Computed properties of V8Te3Se (I4mm)

V8Te3Se was built from V2Se (P4/nmm; itself a constructed crystal) by replacing 75% of the Se by Te in an ordered pattern.

The DFT code relaxed the cell in r2SCAN+D3(BJ), with the DFT code's soft PAW datasets, plane waves to 500 eV, Gaussian smearing of 0.1 eV. A copy was also relaxed with the hybrid HSE06+D3(BJ) and rVV10.

Computing times, on virtual CPUs of a shared AMD EPYC server
Method | k-points | One run
r2SCAN+D3(BJ) | 7×7×7 | 2.1 min on 1 CPU
rVV10 | 7×7×7 | 89 s on 1 CPU
HSEsol | 7×7×7 | 58 s on 16 CPUs
HSE06+D3(BJ) | 7×7×7 | 63 s on 16 CPUs
One run is the wall time to compute the 12-atom cell from scratch, at fixed geometry with those k-points, plus any analysis of its bands, orbitals and charges, which differs between methods.

HSE06+D3(BJ): In tests on layered crystals, this functional made a layer's own lattice about 1% too small, and put the layers about 3% too close. HSE06+D3(BJ) tends to make a metal's bands too wide and its moments too large, so a GGA is often nearer to measurement. The density of states is a broadened average over interpolated bands, and can be 20% or more from the value at the Fermi level itself.

{"space_group": "I4mm (No. 107)", "abc_angstrom": [4.509, 4.509, 20.628], "angles": [90, 90, 90], "sites": [["V", "4b", 0, 0.5, 0.2828], ["V", "2a", 0, 0, 0.7139], ["V", "2a", 0, 0, 0.2179], ["V", "4b", 0, 0.5, 0.1494], ["V", "2a", 0, 0, 0.346], ["V", "2a", 0, 0, 0.8462], ["Te", "4b", 0, 0.5, 0.4218], ["Te", "2a", 0, 0, 0.5734], ["Se", "2a", 0, 0, 0.0946]]}

Formation energy (eV/atom): r2SCAN+D3(BJ) gives −0.259, HSE06+D3(BJ) gives −0.305, rVV10 gives −0.167
Volume per atom (Å³): r2SCAN+D3(BJ) gives 17.47, HSE06+D3(BJ) gives 16.09, rVV10 gives 18.39
Bulk modulus (GPa): rVV10 gives 64
Density of states within 0.4 eV of E_F (states/eV per atom): r2SCAN+D3(BJ) gives 0.78, HSE06+D3(BJ) gives 0.54, rVV10 gives 0.88

It has no band gap in r2SCAN+D3(BJ), and the states at the Fermi level are mainly V d. It has none in HSEsol or HSE06+D3(BJ) either.

At 0 K, r2SCAN+D3(BJ) finds a vibration that is very soft or unstable, though rVV10 finds no imaginary vibration at the zone centre. Its r2SCAN+D3(BJ) energy of mixing from V2Se and V2Te in the P4/nmm structure is +6 meV/atom.